Relaxed structures: amorphous SiO2/HfO2 with an oxide layer of 75% Mg and 25% In

Each slab has the added oxide between SiO2 below and HfO2 above. Learned potentials melted, quenched and relaxed it. DFT then relaxed only its middle, for up to 12 steps.

A slab (Hf24In2Mg6O105Si24), relaxed in r2SCAN:
161
Lattice="10.5 0 0 0 10.5 0 0 0 29" pbc="T T F"
O 0.076 7.246 5.454
O 2.615 6.814 5.63
O 3.907 4.44 6.035
O 7.717 6.801 5.983
O 5.443 2.107 6.121
O 1.752 9.341 6.096
O 6.523 4.466 6.172
Si 1.427 7.761 6.206
O 3.986 0.092 6.28
O 5.176 6.732 6.272
Si 9.23 7.217 6.383
Si 3.738 6.014 6.463
O 6.92 10.473 6.466
Si 5.208 3.607 6.598
O 9.103 8.836 6.569
Si 6.545 5.991 6.739
Si 5.449 0.635 6.8
Si 2.524 10.424 7.028
Si 8.323 10.082 7.237
O 1.488 1.186 7.254
O 9.348 0.839 7.439
O 9.539 5.99 7.427
O 10.342 3.313 7.468
O 1.266 7.563 7.822
Si 0.108 1.765 7.948
O 3.376 6.123 8.048
O 5.057 3.62 8.214
Si 10.142 4.735 8.248
O 5.37 0.556 8.419
O 6.45 5.825 8.39
O 2.964 9.984 8.546
O 7.96 9.428 8.663
Si 2.001 6.512 8.819
O 1.083 5.178 8.859
Si 5.653 4.68 9.277
Si 4.172 0.146 9.425
O 0.248 1.687 9.536
O 9.241 4.595 9.594
Mg 6.925 8.652 9.922
O 0.77 9.664 10.249
O 3.504 1.351 10.275
O 6.852 4.342 10.317
O 1.976 7.237 10.278
O 5.016 9.564 10.349
O 4.423 4.845 10.397
O 7.895 6.913 10.354
Si 8.143 5.284 10.534
Si 0.147 0.607 10.744
Si 1.022 8.308 11.078
O 9.246 0.485 11.403
O 10.095 7.703 11.528
Si 2.785 1.52 11.714
O 1.234 1.186 11.839
Si 4.248 4.04 11.814
O 5.378 2.88 11.884
Si 8.564 7.297 11.98
O 2.904 3.123 12.08
O 8.495 5.571 12.133
O 7.462 8.582 12.103
Mg 5.625 9.658 12.168
O 1.828 8.724 12.452
O 3.522 0.35 12.646
O 6.627 0.643 12.796
Mg 8.42 10.319 12.891
Si 6.118 2.12 13.095
O 4.216 5.125 13.052
O 4.446 8.474 13.132
Si 3.093 9.355 13.219
O 7.383 3.073 13.485
O 0.947 6.156 13.787
O 8.915 7.415 13.751
Mg 5.103 6.786 13.933
O 5.021 2.121 14.331
In 2.596 5.159 14.418
Si 10.142 6.613 14.55
O 9.485 10.429 14.63
O 6.801 6.14 14.739
O 2.7 9.487 14.805
Hf 7.581 4.311 14.918
O 3.612 6.754 15.239
O 9.448 5.303 15.297
In 0.718 9.488 15.537
O 6.927 1.087 15.729
Si 5.645 2.074 15.831
Hf 7.729 7.73 15.763
O 10.19 7.692 15.772
O 5.878 8.399 15.764
O 2.245 3.803 15.899
O 6.173 3.597 16.128
Hf 8.814 0.956 16.238
O 8.912 3.068 16.159
Hf 3.91 8.313 16.36
O 4.598 1.521 16.94
O 8.21 9.436 17.025
O 0.196 0.305 17.156
O 1.995 8.819 17.184
Hf 9.584 4.56 17.309
O 8.151 6.4 17.278
Si 1.848 3.969 17.429
O 1.102 5.483 17.591
O 4.257 6.952 17.863
O 0.478 3.161 17.979
O 8.127 1.302 18.204
O 4.518 9.605 18.294
O 2.903 3.401 18.534
O 8.172 4.169 18.684
Hf 1.063 9.798 18.727
Hf 4.485 1.074 18.823
O 10.223 8.307 18.939
Hf 8.113 9.829 18.949
O 5.528 2.89 19.177
Mg 4.394 4.576 19.225
Hf 7.811 6.398 19.246
Hf 1.121 6.795 19.256
O 6.861 8.201 19.255
Hf 4.476 7.971 19.433
Hf 7.392 2.544 19.481
O 2.533 0.717 19.562
Mg 1.419 2.399 19.566
O 9.798 5.786 19.73
O 2.446 8.379 19.651
O 9.806 0.198 19.816
O 6.343 0.451 19.761
O 6.064 5.63 19.786
O 2.758 5.687 19.848
O 0.961 1.725 21.404
O 4.452 1.725 21.404
O 7.958 1.72 21.401
O 0.965 6.972 21.385
O 4.448 6.973 21.386
O 7.958 6.967 21.383
O 0.96 4.443 21.597
O 4.46 4.444 21.597
O 7.959 4.438 21.587
O 0.963 9.697 21.587
O 4.458 9.697 21.587
O 7.96 9.693 21.58
Hf 2.71 0.316 21.884
Hf 6.21 0.311 21.879
Hf 9.711 0.31 21.88
Hf 2.709 5.56 21.875
Hf 6.21 5.555 21.871
Hf 9.71 5.554 21.87
Hf 0.96 2.973 22.991
Hf 4.46 2.974 22.99
Hf 7.96 2.971 22.987
Hf 0.962 8.22 22.971
Hf 4.458 8.222 22.972
Hf 7.96 8.219 22.966
O 6.208 6.926 23.337
O 9.711 6.923 23.338
O 2.709 1.678 23.366
O 6.21 1.675 23.357
O 9.71 1.673 23.359
O 2.71 4.123 23.41
O 6.213 4.12 23.409
O 9.706 4.118 23.408
O 2.708 6.928 23.35
O 2.71 9.37 23.403
O 6.212 9.366 23.398
O 9.709 9.364 23.396

A slab (Hf24In2Mg6O105Si24), relaxed in r2SCAN:
161
Lattice="10.5 0 0 0 10.5 0 0 0 28" pbc="T T F"
O 3.533 9.895 5.116
O 1.272 0.677 5.205
O 3.287 2.171 5.172
O 3.229 7.18 5.466
O 9.991 2.781 5.559
Si 2.821 0.724 5.719
O 2.45 4.68 5.683
O 9.232 0.253 5.908
O 5.011 3.895 5.86
Si 0.002 1.269 5.966
O 7.404 2.807 6.015
Si 3.462 3.5 6.079
Si 3.416 8.642 6.147
Si 2.376 6.126 6.377
Si 8.826 3.444 6.487
O 0.836 6.633 6.539
O 8.62 5.064 6.586
Si 6.089 3.212 6.863
O 1.993 8.897 6.943
O 7.237 9.408 7.034
O 4.726 8.61 7.08
Si 8.752 9.887 7.208
O 3.221 0.674 7.325
O 6.768 6.92 7.279
O 9.786 8.64 7.38
O 0.48 1.343 7.526
Si 0.744 7.982 7.469
O 5.498 1.942 7.685
O 3.233 3.182 7.678
Si 7.53 5.58 7.702
Si 6.188 8.374 7.698
O 6.457 4.384 7.914
O 3.021 6.167 7.892
O 9.069 2.975 8.029
Si 3.953 1.817 8.227
O 8.807 0.345 8.527
Si 9.789 1.639 8.586
O 1.094 7.559 9.008
O 8.325 5.956 9.056
Si 2.585 6.947 9.274
O 6.088 8.504 9.336
O 3.515 8.242 9.623
O 3.816 1.635 9.802
O 10.406 1.608 10.06
Si 4.915 8.217 10.438
Si 8.849 5.479 10.519
O 2.674 6.003 10.591
O 6.135 2.452 10.688
O 8.193 4 10.732
O 10.399 5.421 10.711
Si 4.565 2.438 11.002
O 5.006 6.733 11.097
O 4.016 3.934 11.152
Si 9.904 1.228 11.542
Si 7.456 2.835 11.528
O 8.305 1.46 11.635
O 4.996 9.37 11.623
Si 3.984 5.516 11.706
O 8.168 6.467 11.671
Mg 1.157 6 11.942
Mg 9.04 8.164 12.123
O 10.082 10.2 12.124
O 4.418 1.431 12.296
O 2.551 9.965 12.267
O 0.226 2.308 12.418
Si 4.066 10.364 12.527
O 0.381 7.668 12.687
Mg 7.079 5.41 12.928
O 7.154 3.409 13.004
O 5.157 5.251 12.963
O 2.822 5.586 12.976
Hf 1.038 9.335 13.375
O 7.758 8.906 13.472
Si 0.315 2.322 14.03
O 4.268 10.265 14.246
O 5.192 7.855 14.277
O 1.516 1.251 14.399
Mg 6.017 2.728 14.376
O 0.64 3.862 14.447
O 4.01 2.929 14.499
Si 6.841 7.991 14.484
O 9.463 1.645 14.595
Hf 3.994 4.913 14.551
O 7.373 6.463 14.661
O 2.461 8.49 14.765
Hf 8.534 10.428 14.943
Si 4.042 8.774 15.018
O 10.318 9.468 15.058
O 6.891 1.287 15.344
O 5.834 4.484 15.437
Hf 3.043 1.583 15.641
O 7.049 8.951 15.777
In 0.588 4.936 16.136
O 3.259 5.925 16.166
Mg 1.196 8.806 16.402
O 8.983 4.203 16.53
Hf 7.252 5.268 16.548
O 2.203 3.136 16.625
O 4.329 8.599 16.632
O 2.439 10.482 16.812
O 0.68 6.822 16.919
O 8.539 0.185 16.972
O 4.671 1.461 17.008
O 8.343 6.954 17.103
Hf 6.694 1.328 17.294
In 6.804 8.335 17.732
O 6.774 3.42 17.8
O 5.73 6.33 17.798
Hf 3.771 6.764 17.866
O 0.274 8.933 18.193
O 5.928 10.146 18.24
Hf 3.872 10.342 18.245
O 0.187 1.915 18.416
O 0.37 4.608 18.361
Hf 9.787 7.051 18.422
Hf 1.807 3.177 18.519
Hf 9.065 3.463 18.451
Hf 9.734 0.056 18.551
Mg 5.19 4.024 18.871
O 3.285 4.936 18.862
O 3.2 8.499 18.92
O 8.18 1.613 19.008
O 8.389 5.243 19.05
O 8.423 8.692 19.042
O 3.011 1.62 19.054
O 4.397 3.396 20.631
O 9.649 3.39 20.647
O 4.398 6.897 20.627
O 9.649 6.892 20.647
O 4.396 10.398 20.63
O 9.648 10.389 20.644
O 1.872 3.396 20.829
O 7.123 3.398 20.835
O 1.869 6.895 20.824
O 7.125 6.9 20.836
O 1.869 10.393 20.826
O 7.121 10.402 20.837
Hf 2.989 1.645 21.111
Hf 8.24 1.648 21.131
Hf 2.988 5.147 21.111
Hf 8.24 5.148 21.131
Hf 2.987 8.645 21.109
Hf 8.239 8.651 21.13
Hf 0.409 3.392 22.226
Hf 5.65 3.399 22.218
Hf 0.407 6.893 22.226
Hf 5.65 6.9 22.216
Hf 0.407 10.391 22.224
Hf 5.648 10.401 22.219
O 1.559 1.642 22.643
O 9.617 1.642 22.6
O 4.358 1.652 22.587
O 1.555 5.146 22.643
O 9.612 5.141 22.604
O 4.357 5.152 22.585
O 6.797 5.15 22.648
O 1.556 8.64 22.643
O 4.357 8.65 22.583
O 9.612 8.649 22.603
O 6.797 8.651 22.649
O 6.8 1.652 22.653

A slab (Hf24In2Mg6O105Si24), relaxed in r2SCAN:
161
Lattice="10.5 0 0 0 10.5 0 0 0 28" pbc="T T F"
O 6.418 1.572 5.163
O 6.151 4.342 5.189
O 4.098 6.416 5.164
O 1.29 6.825 5.208
O 8.534 3.008 5.336
O 9.166 7.465 5.308
O 7.341 9.453 5.47
O 0.769 2.7 5.735
Si 6.956 3.012 5.732
O 6.619 6.899 5.74
O 4.811 10.078 5.728
O 10.021 4.987 5.798
Si 5.498 5.743 5.796
Si 6.309 0.128 5.922
Si 10.364 6.546 5.938
Si 2.75 7.057 5.903
Si 7.791 7.989 6.023
Si 9.867 3.431 6.143
O 2.774 8.665 6.134
O 2.642 0.963 6.193
Si 3.431 10.082 6.557
Si 2.055 2.389 6.691
O 3.116 3.634 6.711
O 5.06 5.32 7.303
O 2.64 6.227 7.297
O 6.863 2.955 7.365
O 6.517 0.387 7.507
O 10.346 6.828 7.549
O 8.091 8.083 7.63
O 9.66 3.035 7.718
Si 3.524 4.917 7.656
O 1.585 2.335 8.249
O 3.594 10.123 8.163
Si 6.589 1.735 8.393
Si 9.029 7.041 8.47
O 8.13 5.674 8.643
O 10.019 0.379 8.708
Si 0.025 1.981 8.678
O 5.127 2.153 9.03
O 3.594 4.389 9.192
O 7.617 1.503 9.563
O 9.623 8.093 9.591
Si 3.972 9.908 9.76
O 6.138 4.355 9.886
Si 9.695 9.711 9.885
Si 4.733 3.472 9.958
Si 7.522 5.104 10.052
O 3.473 8.399 10.114
O 10.482 2.44 10.21
O 5.563 10.236 10.2
Si 7.02 0.419 10.643
O 8.283 9.915 10.713
O 8.539 4.036 10.821
O 3.046 0.297 10.865
O 0.43 9.938 10.892
O 7.49 6.372 11.078
Si 10.061 3.543 11.277
O 4.364 2.997 11.43
O 0.711 4.618 11.501
O 2.733 6.322 11.696
Si 3.335 7.833 11.669
Si 1.733 10.307 11.767
O 6.802 1.359 11.931
O 4.716 8.073 12.34
O 2.131 8.827 12.416
Mg 4.827 1.421 12.531
O 9.659 2.748 12.636
O 5.948 4.953 12.584
Si 1.654 5.448 12.581
Si 7.15 6.056 12.643
O 1.288 0.819 12.941
Hf 7.465 3.118 12.953
O 8.256 5.018 13.355
O 0.754 6.377 13.474
O 2.485 4.381 13.56
O 7.056 7.262 13.668
Mg 5.729 8.684 13.786
O 5.168 0.041 13.938
O 5.706 2.748 13.902
Mg 0.581 8.211 13.86
Hf 4.549 4.544 14
Hf 10.233 1.464 14.14
O 8.178 1.893 14.376
O 9.747 10.024 14.382
O 4.122 6.47 14.499
O 9.345 7.628 15.046
Mg 8.049 6.053 15.074
In 6.383 1.048 15.219
Mg 1.914 3.879 15.541
O 6.279 4.996 15.477
Si 8.881 9.143 15.47
O 1.498 8.182 15.609
O 7.288 9.489 15.599
O 0.652 2.324 15.669
O 3.881 3.601 15.762
Hf 3.166 7.159 15.992
O 1.649 5.655 16.525
O 9.232 5.68 16.674
O 4.151 8.845 16.738
Hf 0.116 7.201 16.845
O 8.85 1.996 16.946
O 9.674 9.15 16.898
O 5.946 2.062 17.046
Hf 5.44 4.135 16.998
O 4.154 5.84 17.307
Hf 0.16 2.117 17.816
O 1.86 3.414 17.93
O 1.858 0.529 18.025
O 7.122 7.316 18.002
Hf 5.876 8.857 17.959
O 1.947 7.445 18.185
In 3.417 1.943 18.301
O 7.052 4.052 18.319
Hf 7.649 1.907 18.413
Hf 2.64 5.283 18.398
Hf 8.3 5.655 18.403
Hf 2.865 9.249 18.425
O 7.122 10.403 18.357
Mg 8.831 9.332 18.581
O 4.44 0.137 18.827
O 4.257 3.839 18.831
O 9.748 7.237 18.798
O 9.686 0.648 18.923
O 9.739 3.729 18.853
O 4.51 7.836 18.977
O 3.175 2.132 20.494
O 8.425 2.132 20.497
O 3.175 5.634 20.494
O 8.425 5.633 20.496
O 3.176 9.132 20.494
O 8.426 9.13 20.496
O 0.453 2.129 20.696
O 5.704 2.131 20.692
O 0.453 5.629 20.694
O 5.704 5.63 20.691
O 0.454 9.129 20.693
O 5.703 9.132 20.69
Hf 4.593 0.382 20.978
Hf 9.842 0.377 20.981
Hf 4.592 3.882 20.977
Hf 9.841 3.878 20.982
Hf 4.591 7.381 20.976
Hf 9.841 7.378 20.981
Hf 1.929 2.128 22.081
Hf 7.178 2.13 22.081
Hf 1.929 5.628 22.081
Hf 7.178 5.63 22.081
Hf 1.93 9.127 22.08
Hf 7.177 9.13 22.08
O 3.224 3.881 22.449
O 0.784 0.378 22.506
O 3.226 0.38 22.45
O 6.033 0.381 22.503
O 8.474 0.379 22.454
O 0.783 3.879 22.509
O 6.033 3.882 22.505
O 8.474 3.882 22.455
O 0.785 7.378 22.506
O 3.225 7.381 22.452
O 6.033 7.381 22.503
O 8.474 7.381 22.456

A slab (Hf24In2Mg6O105Si24), relaxed in r2SCAN:
161
Lattice="10.5 0 0 0 10.5 0 0 0 28" pbc="T T F"
O 2.559 4.74 5.211
O 4.433 6.752 5.225
O 5.259 4.156 5.28
O 10.474 4.151 5.548
Si 4.066 5.213 5.659
O 2.59 8.597 5.657
O 5.133 9.379 5.72
O 5.955 1.586 5.765
O 10.284 9.016 5.936
O 7.864 3.404 5.958
Si 6.244 3.152 6.145
Si 4.122 8.143 6.064
Si 1.242 4.993 6.162
O 0.971 6.608 6.194
O 7.634 10.082 6.222
Si 6.064 0.06 6.379
Si 1.165 8.214 6.365
Si 9.262 3.897 6.623
Si 8.955 9.348 6.861
O 3.843 5.244 7.258
O 9.126 5.378 7.265
O 8.441 7.936 7.435
O 5.896 3.523 7.691
O 1.379 4.453 7.714
O 4.256 7.725 7.662
O 9.848 2.943 7.837
O 5.434 0.229 7.879
O 1.408 8.662 7.898
O 6.817 6.023 8.038
Si 8.358 6.497 8.115
O 9.446 10.3 8.075
Si 3.867 6.323 8.451
Si 0.545 3.571 8.812
Si 6.134 4.733 8.752
O 2.538 6.598 9.239
Si 5.996 0.279 9.414
Si 1.651 7.97 9.405
O 7.561 0.798 9.464
O 4.939 5.735 9.482
Si 9.008 10.464 9.601
O 1.264 2.447 9.653
O 8.574 6.311 9.711
O 0.036 4.653 9.937
O 0.272 7.365 9.917
O 6.609 4 10.076
O 4.893 1.163 10.152
O 6.038 9.298 10.178
O 10.387 0.409 10.322
O 8.6 9.051 10.287
Si 9.985 6.08 10.497
O 2.396 8.739 10.63
Mg 5.347 7.317 10.865
Si 0.946 1.496 10.957
Si 7.339 9.209 11.313
O 2.501 1.228 11.378
O 4.328 3.269 11.448
Si 4.07 1.633 11.467
Si 5.77 4.027 11.483
O 5.63 5.551 11.987
O 6.919 7.823 12.009
O 9.882 6.113 12.116
O 7.561 0.016 12.153
O 0.081 1.926 12.239
Si 2.662 8.316 12.277
O 6.774 3.178 12.409
O 4.252 7.898 12.379
O 1.756 6.987 12.58
O 4.743 1.011 12.781
Mg 8.987 0.85 13.133
O 2.217 9.516 13.214
Si 0.506 6.283 13.355
Hf 5.965 6.808 13.598
Mg 0.058 3.049 13.765
O 0.89 4.76 13.804
Si 7.231 3.433 13.922
O 8.648 2.758 14.102
O 9.567 9.795 14.211
O 6.809 4.968 14.334
Hf 5.363 0.738 14.62
O 4.435 6.234 14.699
O 0.092 7.013 14.737
O 7.358 7.809 14.778
O 7.101 10.353 14.833
O 6.088 2.681 14.903
Si 8.268 9.223 14.986
In 1.529 10.319 14.954
O 0.653 1.83 15.183
O 3.527 0.681 15.305
Hf 4.982 4.502 15.546
O 3.26 3.562 15.568
Mg 1.601 4.588 15.586
O 1.744 8.734 16.412
O 8.709 8.954 16.552
O 5.483 0.808 16.846
O 1.979 6.125 16.802
Hf 0.194 7.295 16.805
Mg 3.54 7.598 16.848
O 5.378 8.496 16.83
O 5.745 5.844 16.851
O 8.899 6.403 16.967
O 1.797 0.687 17.074
O 8.945 1.176 17.072
Hf 3.544 1.866 17.065
O 0.14 4.07 17.085
Hf 0.271 2.085 17.166
Hf 7.155 7.42 17.169
In 7.074 2.075 17.364
O 5.027 3.348 17.385
O 2.166 3.007 18.06
O 7.485 3.821 18.227
O 0.049 8.76 18.38
Hf 5.335 9.824 18.414
Hf 8.89 10.074 18.447
Hf 1.884 4.926 18.505
Mg 8.998 5.073 18.453
O 3.517 8.753 18.538
Hf 1.815 9.786 18.49
Hf 5.712 4.833 18.594
O 7.211 8.842 18.61
O 3.766 0.816 18.863
O 3.736 5.705 18.884
O 0.261 6.056 18.912
O 0.145 0.83 18.964
O 7.13 0.772 18.994
O 7.121 6.246 18.964
O 1.934 4.863 20.6
O 5.436 4.863 20.601
O 8.937 4.863 20.599
O 1.936 10.112 20.602
O 5.434 10.113 20.602
O 8.938 10.112 20.602
O 1.936 2.138 20.794
O 5.436 2.138 20.796
O 8.933 2.138 20.794
O 1.935 7.389 20.792
O 5.436 7.389 20.795
O 8.935 7.389 20.794
Hf 0.184 1.023 21.084
Hf 3.685 1.023 21.085
Hf 7.184 1.024 21.085
Hf 0.184 6.273 21.082
Hf 3.685 6.274 21.083
Hf 7.185 6.274 21.083
Hf 1.936 3.609 22.183
Hf 5.436 3.61 22.184
Hf 8.935 3.61 22.183
Hf 1.935 8.859 22.184
Hf 5.436 8.86 22.185
Hf 8.937 8.859 22.185
O 0.184 2.462 22.607
O 3.685 2.462 22.61
O 7.185 2.461 22.612
O 0.184 4.904 22.557
O 3.684 4.903 22.557
O 7.187 4.903 22.557
O 0.186 7.711 22.608
O 3.684 7.711 22.609
O 7.186 7.711 22.611
O 0.186 10.154 22.559
O 3.685 10.153 22.56
O 7.185 10.152 22.559

A slab (Hf24In2Mg6O105Si24), relaxed in r2SCAN:
161
Lattice="10.5 0 0 0 10.5 0 0 0 28" pbc="T T F"
O 8.712 0.802 5.183
O 0.924 1.578 5.298
O 3.072 6.178 5.339
O 3.571 0.845 5.35
O 9.361 3.34 5.425
O 2.744 3.464 5.439
O 8.337 8.736 5.624
O 6.132 10.405 5.581
O 0.664 5.128 5.746
Si 9.87 1.815 5.762
O 8.807 6.131 5.834
O 4.128 8.732 5.809
Si 2.43 1.911 5.867
Si 7.721 10.218 5.926
Si 2.249 4.91 5.987
Si 4.583 10.281 6.108
Si 9.651 4.77 6.169
Si 3.612 7.319 6.395
Si 8.448 7.494 6.665
O 4.711 6.505 7.273
O 9.931 1.533 7.366
O 7.008 7.413 7.359
O 2.352 7.602 7.405
O 2.51 1.845 7.494
O 7.852 10.403 7.539
O 2.392 4.998 7.612
O 4.439 0.126 7.711
O 9.295 4.494 7.741
O 9.434 7.773 7.943
O 7.606 2.42 8.035
O 6.715 4.896 8.123
Si 6.062 6.389 8.133
Si 8.604 1.15 8.22
Si 2.115 6.365 8.444
Si 3.667 1.329 8.512
Si 7.96 3.932 8.494
O 4.771 2.489 8.889
O 0.669 6.281 9.048
Si 9.933 7.241 9.337
O 9.078 0.869 9.723
O 3.093 6.585 9.703
O 5.927 6.822 9.693
O 3.183 0.743 9.963
O 8.272 3.873 10.084
O 10.335 8.586 10.082
O 9.012 6.277 10.229
Si 4.441 3.162 10.402
O 2.888 3.557 10.726
O 5.282 4.508 10.711
O 0.334 4.189 10.765
Si 9.346 4.806 10.871
Si 5.54 6.072 11.07
Si 9.105 0.623 11.338
Si 2.842 6.992 11.254
Si 3.983 0.501 11.412
O 4.921 1.967 11.446
O 2.04 8.391 11.453
Si 0.463 8.865 11.528
O 4.978 9.796 11.469
Si 1.706 4.23 11.644
O 4.358 6.897 11.833
O 0.057 10.419 11.781
O 7.74 10.394 11.762
O 2.02 5.796 11.966
O 9.001 2.004 12.165
O 6.736 6.199 12.171
Mg 6.851 1.801 12.345
O 9.029 4.957 12.442
Mg 6.461 9.145 12.434
O 10.172 7.934 12.591
O 2.984 0.508 12.689
O 1.464 3.48 13.049
Si 7.557 5.12 13.087
O 6.856 3.681 13.156
Mg 10.308 2.426 13.508
O 6.415 1.449 14.202
Si 0.081 7.836 14.163
O 1.526 8.614 14.324
O 6.654 8.867 14.312
Hf 2.376 0.082 14.52
O 7.67 5.527 14.656
O 0.292 6.305 14.661
O 0.939 1.415 14.783
O 9.371 3.328 14.979
Hf 7.345 2.933 15.095
In 2.166 3.391 15.062
O 9.494 8.629 15.072
Mg 6.909 10.467 15.34
O 3.503 1.795 15.363
O 3.278 5.164 15.415
Mg 2.092 6.772 15.44
In 7.384 7.45 15.518
O 8.228 1.283 15.922
Mg 9.492 5.187 15.875
O 3.433 9.553 15.899
O 5.541 7.12 16.434
O 5.952 3.384 16.633
O 0.894 3.444 16.822
O 8.792 6.787 16.889
O 5.613 0.152 16.962
Hf 9.707 2.059 16.958
Hf 4.705 5.315 16.991
O 1.01 7.409 16.972
O 0.172 0.067 17.105
Hf 4.417 1.877 17.117
Hf 9.737 8.531 17.121
O 8.546 3.865 17.299
Hf 4.442 8.658 17.333
O 7.934 9.389 17.412
O 3.545 3.753 17.677
O 3.483 6.739 17.712
O 2.797 1.433 18.199
O 8.164 1.665 18.488
O 2.789 9.054 18.54
Hf 1.421 0.051 18.625
Hf 6.887 0.064 18.596
Hf 1.805 3.448 18.613
Hf 7.085 3.465 18.588
Hf 1.812 7.205 18.732
O 5.758 5.046 18.762
O 5.631 1.886 18.93
O 0.366 1.925 18.965
O 1.1 5.293 19.011
O 0.236 8.745 19.012
O 5.547 9 18.988
O 3.76 0.073 20.594
O 9.013 0.067 20.592
O 3.761 3.56 20.585
O 9.016 3.578 20.584
O 3.767 7.049 20.591
O 9.019 7.078 20.583
O 1.039 0.069 20.799
O 6.285 0.07 20.788
O 1.038 3.571 20.786
O 6.29 3.569 20.772
O 1.046 7.072 20.783
O 6.292 7.066 20.774
Hf 5.169 1.821 21.075
Hf 10.427 1.821 21.077
Hf 5.17 5.316 21.069
Hf 10.426 5.324 21.07
Hf 5.178 8.815 21.072
Hf 10.426 8.819 21.082
Hf 2.511 0.067 22.182
Hf 7.758 0.071 22.173
Hf 2.51 3.567 22.173
Hf 7.754 3.573 22.165
Hf 2.51 7.063 22.175
Hf 7.76 7.069 22.165
O 9.046 1.828 22.539
O 3.8 5.307 22.545
O 9.047 5.328 22.535
O 3.802 8.811 22.539
O 9.049 8.82 22.548
O 1.359 1.822 22.607
O 3.8 1.82 22.551
O 6.607 1.826 22.598
O 1.357 5.322 22.603
O 6.605 5.32 22.594
O 1.361 8.814 22.612
O 6.611 8.817 22.596

A slab (Hf24In2Mg6O105Si24), relaxed in r2SCAN:
161
Lattice="10.5 0 0 0 10.5 0 0 0 28" pbc="T T F"
O 4.519 5.859 5.007
O 6.736 7.377 5.146
O 4.384 8.617 5.109
O 4.951 3.143 5.342
O 5.227 0.574 5.544
O 8.844 5.83 5.485
Si 5.155 7.275 5.53
O 8.979 3.137 5.684
O 2.621 10.382 5.796
O 0.638 4.596 5.941
Si 4.517 4.554 5.998
Si 4.161 9.939 6.016
Si 8.043 7.101 6.081
O 9.036 8.365 6.143
O 8.569 0.456 6.19
Si 9.541 4.578 6.2
O 1.422 2.11 6.251
Si 5.426 1.963 6.359
Si 8.461 1.982 6.705
O 3.075 4.313 6.692
Si 1.598 0.597 6.832
Si 1.624 3.633 6.806
O 6.899 2.22 6.925
Si 9.264 9.726 6.98
O 0.322 10.137 7.024
O 5.689 4.797 7.105
O 5.017 7.252 7.157
O 7.51 6.721 7.579
O 4.508 1.939 7.713
O 4.37 9.854 7.655
O 9.303 4.631 7.834
Si 6.006 6.187 7.878
O 9.339 2.092 8.087
O 2.257 0.732 8.31
O 1.1 3.578 8.358
O 8.564 9.489 8.447
Si 3.866 0.668 8.496
Si 10.008 3.449 8.719
O 5.765 5.753 9.416
O 4.419 0.776 9.99
Si 8.924 9.808 10.041
O 4.364 8.367 10.122
O 9.687 3.454 10.285
O 9.468 0.814 10.392
O 10.205 8.893 10.566
O 4.865 3.445 10.759
Si 5.303 5.053 10.806
Mg 5.545 9.672 10.846
O 7.534 9.704 10.871
Si 4.585 1.901 11.231
Si 9.646 2.164 11.283
Si 3.731 7.592 11.338
O 4.086 5.977 11.39
O 2.094 7.771 11.47
O 6.619 5.071 11.759
Si 0.805 8.71 11.77
O 3.137 1.815 11.936
O 5.711 1.073 11.998
O 0.595 2.157 11.999
O 1.419 10.157 12.274
Mg 7.495 0.503 12.417
O 8.48 2.196 12.374
Si 1.773 1.22 12.558
O 4.5 8.365 12.622
O 7.931 7.233 12.654
O 10.481 7.971 12.978
Si 7.232 5.813 13.066
Si 8.971 8.061 13.594
O 8.612 9.683 13.613
O 8.364 4.827 13.729
Mg 7.667 2.998 14
O 6.004 5.966 14.101
O 1.883 1.496 14.164
Si 4.52 8.612 14.248
O 7.259 1.092 14.481
O 4.239 10.215 14.536
O 0.824 5.167 14.885
O 6.039 8.595 14.893
Si 8.541 0.155 14.984
In 1.911 3.472 15.025
O 3.519 7.643 15.035
O 8.801 7.507 15.099
O 9.928 0.844 15.27
Mg 1.727 6.978 15.315
O 3.795 4.021 15.52
O 0.777 8.787 15.543
O 6.706 3.595 15.608
In 9.251 5.329 15.604
Hf 1.362 0.19 15.823
Hf 5.733 0.205 15.817
Hf 5.448 5.092 15.794
O 7.784 9.966 16.22
Hf 7.078 7.949 16.642
O 1.649 2.149 16.731
O 7.48 5.914 16.748
O 9.097 3.457 17.034
O 3.001 10.226 16.951
O 5.431 1.675 17.062
O 5.224 6.874 17.147
O 10.298 6.166 17.212
O 2.031 7.4 17.377
Hf 0.063 8.316 17.433
Mg 3.71 2.999 17.484
O 5.641 9.428 17.45
Hf 7.096 3.142 17.749
Hf 3.793 8.443 17.736
O 5.253 4.236 17.797
O 8.669 8.089 17.841
O 0.591 10.221 17.758
Hf 0.361 3.279 18.04
O 2.185 4.329 17.951
Hf 8.854 6.1 18.846
Hf 1.7 5.985 18.894
Hf 2.134 0.507 18.966
Mg 5.38 0.72 19.013
Hf 5.614 5.84 18.987
O 7.401 4.651 19.069
O 3.584 1.862 19.173
O 6.986 1.912 19.238
O 0.489 1.892 19.345
O 10.486 4.776 19.3
O 3.698 6.81 19.271
O 7.035 7.163 19.346
O 3.47 9.532 19.339
O 0.189 7.409 19.36
O 1.9 0.725 21.03
O 5.393 0.723 21.031
O 8.887 0.723 21.032
O 1.897 5.981 21.005
O 5.39 5.977 21.009
O 8.889 5.978 21.006
O 5.392 3.25 21.226
O 8.893 3.249 21.221
O 1.897 3.252 21.215
O 1.899 8.508 21.203
O 5.402 8.506 21.206
O 8.897 8.507 21.204
Hf 0.145 2.137 21.513
Hf 3.644 2.134 21.517
Hf 7.142 2.136 21.518
Hf 0.148 7.392 21.484
Hf 3.649 7.389 21.485
Hf 7.147 7.388 21.488
Hf 1.896 4.73 22.594
Hf 5.393 4.73 22.601
Hf 8.894 4.73 22.596
Hf 1.9 9.968 22.608
Hf 5.4 9.968 22.61
Hf 8.897 9.967 22.609
O 0.146 0.763 22.983
O 3.646 0.762 22.992
O 7.142 0.764 22.993
O 0.147 3.582 23.03
O 3.641 3.579 23.038
O 7.145 3.582 23.036
O 0.144 6.022 22.955
O 3.642 6.021 22.963
O 7.142 6.022 22.964
O 0.149 8.819 23.022
O 3.65 8.818 23.022
O 7.151 8.819 23.027
